Relaxed surfaces of VTe (P63/mmc)

Miller indices refer to the conventional cell with roughly a = 4.2 Å, c = 6.0 Å. A slab's termination, or an adsorbate's site, needn't be the most stable one. Unless it was free, the lattice is the bulk crystal's, which may come from another functional.

A (11-20) slab (12 Te and 12 V atoms), relaxed in r2SCAN+rVV10:
24
Lattice="5.9307 0 0 0 7.2577 0 0 0 27.1306" pbc="T T F"
Te 4.299 3.1 7.14
V 4.424 1.174 8.895
Te 1.372 1.143 9.212
V 5.771 3.541 9.433
V 2.85 3.577 9.423
Te 4.337 5.869 9.435
V 5.807 7.238 11.44
Te 4.296 2.396 11.516
Te 1.35 4.812 11.476
V 2.83 7.224 11.452
Te 1.352 1.202 13.556
V 2.826 3.637 13.575
V 5.791 3.622 13.559
Te 4.317 6.057 13.577
Te 1.331 4.864 15.617
V 2.841 0.022 15.693
V 5.795 0.036 15.681
Te 4.315 2.448 15.658
Te 1.372 1.391 17.697
V 2.805 3.719 17.7
V 5.815 3.683 17.71
Te 4.337 6.117 17.921
V 1.459 6.087 18.239
Te 1.334 4.159 19.993

A (11-20) slab (12 Te and 12 V atoms), relaxed in r2SCAN+rVV10:
24
Lattice="5.9307 0 0 0 7.2577 0 0 0 25.0355" pbc="T T F"
Te 4.448 2.298 7.156
Te 1.482 4.96 7.156
V 0 0 7.557
V 2.965 0 7.554
V 0 3.629 9.261
V 2.965 3.629 9.261
Te 1.483 1.251 9.479
Te 4.447 6.007 9.479
Te 4.448 2.418 11.415
Te 1.482 4.84 11.415
V 0 0 11.542
V 2.965 0 11.542
V 0 3.629 13.494
V 2.965 3.629 13.494
Te 1.482 1.211 13.62
Te 4.448 6.047 13.62
Te 4.447 2.378 15.556
Te 1.483 4.879 15.556
V 0 0 15.774
V 2.965 0 15.774
V 0 3.629 17.478
V 2.965 3.629 17.481
Te 1.482 1.331 17.88
Te 4.448 5.926 17.88

A (10-10) slab (8 Te and 8 V atoms), relaxed in r2SCAN+rVV10:
16
Lattice="4.1902 0 0 0 5.9307 0 0 0 27.8657" pbc="T T F"
Te 0 4.448 7.217
V 2.095 3.08 8.537
V 2.095 5.816 8.538
Te 0 1.483 9.666
Te 2.095 4.448 10.951
V 0 0.008 12.119
V 0 2.958 12.12
Te 2.095 1.483 13.326
Te 0 4.448 14.54
V 2.095 2.973 15.746
V 2.095 5.923 15.747
Te 0 1.483 16.915
Te 2.095 4.447 18.2
V 0 0.115 19.328
V 0 2.85 19.328
Te 2.095 1.483 20.649

A (21-30) slab (16 Te and 16 V atoms), relaxed in r2SCAN+rVV10:
32
Lattice="5.9307 0 0 0 11.0862 0 0 0 25.5325" pbc="T T F"
Te 1.568 8.405 7.64
Te 4.486 6.273 8.098
Te 1.607 1.879 8.848
V 5.915 4.107 8.851
V 3.167 4.078 9.021
V 1.449 10.367 9.31
Te 4.527 10.369 9.441
V 0.052 7.949 9.942
V 3.085 7.936 9.934
Te 1.523 5.634 10.544
Te 4.614 3.122 11.058
V 0.173 0.78 11.333
V 3.074 0.818 11.365
Te 1.602 9.468 11.912
Te 4.552 7.142 12.306
V 3.082 4.743 12.746
V 0.116 4.771 12.799
Te 1.587 2.371 13.237
Te 4.568 0.045 13.631
V 0.108 8.697 14.176
V 3.139 8.735 14.209
Te 1.649 6.393 14.485
Te 4.488 3.879 15.001
V 0.12 1.578 15.609
V 3.017 1.564 15.6
Te 1.562 10.231 16.101
V 4.417 10.231 16.236
V 0.204 5.434 16.522
V 2.947 5.409 16.692
Te 4.574 7.633 16.698
Te 1.521 3.24 17.445
Te 4.532 1.108 17.904
